Relaxed point defects in NiCo2Al3 (Cmcm)

Each is one defect in a periodic cell, named by the atoms that it adds and removes. Nearby atoms may have rearranged, and its site needn't be the most stable one. Unless it was free, the lattice is the bulk crystal's, which may come from another functional.

One interstitial H atom (Al12Co8HNi4, net moment 6.7 μB), relaxed in r2SCAN with the lattice free:
25
Lattice="-2.0259 6.0759 0 -4.0513 0.0002 -5.7183 -4.0513 0.0002 5.7183" pbc="T T T"
Al -4.063 0.011 -5.672
Co -6.07 4.037 -4.261
Ni -4.05 2.045 -4.226
Al -6.043 6.056 -2.857
Al -6.095 2.034 -2.838
Al -4.045 4.102 -2.84
Co -2.03 0.015 -1.391
H -4.986 0.958 -1.391
Co -3.982 2.134 -1.391
Ni -6.069 4.047 -1.391
Co -8.165 6.018 -1.391
Al -2.002 2.008 0.037
Al -6.095 2.034 0.056
Al -8.094 4.065 0.057
Al -4.045 4.102 0.058
Al -6.043 6.056 0.075
Co -6.066 0.014 1.445
Ni -4.05 2.045 1.444
Co -2.015 0.014 1.491
Co -6.07 4.037 1.48
Al -4.063 0.011 2.891
Al -6.053 2.008 2.9
Al -4.043 4.065 2.88
Co -4.035 2.046 4.327
Ni -6.069 4.049 4.327
